Relaxed structures from a DFT study of the aqueous oxidation of the Si-Si bond of Si(OH)2F-SiH3 (a cluster model of silicon) by H2O2; 3 further explicit waters, multistep oxidation

They can include metastable forms and fragments. Learned potentials proposed many of the starting structures.

The reactants' complex (1 F, 13 H, 7 O and 2 Si atoms, singlet), relaxed in B3LYP-D4 in a continuum of water:
23
pbc="F F F"
O -0.377 0.555 -1.645
Si 1.178 0.082 -1.459
O 1.285 -1.533 -1.639
F 2.027 0.649 -2.723
Si 2.13 0.896 0.519
O -1.878 -1.206 0.689
O -2.32 -1.109 -0.677
O -1.21 2.743 -0.479
O 0.138 -2.999 0.333
O -1.603 1.326 1.799
H -0.668 1.445 -1.265
H 0.889 -2.116 -0.942
H 1.924 2.362 0.634
H 3.587 0.603 0.542
H 1.484 0.223 1.675
H -1.15 -1.881 0.643
H -1.655 -0.491 -1.079
H -1.335 2.327 0.414
H -0.515 3.408 -0.36
H -0.175 -3.881 0.072
H 0.724 -3.15 1.093
H -1.626 0.409 1.44
H -0.854 1.338 2.414

The products' complex (1 F, 13 H, 7 O and 2 Si atoms, singlet), relaxed in B3LYP-D4 in a continuum of water:
23
pbc="F F F"
O -2.279 -0.31 -0.19
Si -1.646 0.702 0.897
O -0.544 1.725 0.287
F -2.889 1.555 1.457
Si -0.212 -1.341 2.809
O -0.57 -1.906 -1.41
O -0.998 -0.033 2.181
O -0.35 1.86 -2.335
O 1.46 -0.181 -2.014
O 2.156 0.941 0.368
H -1.657 -0.936 -0.669
H -0.52 1.868 -0.708
H 1.25 -1.121 2.708
H -0.608 -1.477 4.228
H -0.587 -2.559 2.053
H -0.242 -2.581 -0.797
H 0.351 1.168 -2.404
H 1.237 1.262 0.503
H 0.053 2.672 -2.679
H 2.207 -0.43 -2.579
H 1.849 0.154 -1.165
H 2.317 0.323 1.097
H 0.22 -1.354 -1.639

An intermediate (1 F, 13 H, 7 O and 2 Si atoms, singlet), relaxed in B3LYP-D4 in a continuum of water:
23
pbc="F F F"
O -0.012 0.568 -1.541
Si -0.909 -0.579 -0.675
O -1.634 -0.089 0.767
F -2.338 -0.227 -1.587
Si -0.948 -2.812 -1.406
O 1.679 -1.34 -0.458
O 0.598 -0.865 0.37
O 1.643 2.465 -0.461
O -0.715 1.605 2.718
O 1.568 1.054 1.681
H -0.472 0.928 -2.314
H -2.574 0.123 0.662
H -0.43 -2.927 -2.8
H -0.158 -3.75 -0.563
H -2.346 -3.331 -1.437
H 1.835 -0.59 -1.064
H 1.203 0.209 1.186
H 1.073 1.814 -0.944
H 2.497 2.459 -0.922
H -1.134 0.976 2.078
H -0.869 1.225 3.597
H 0.749 1.37 2.205
H 1.696 1.714 0.908
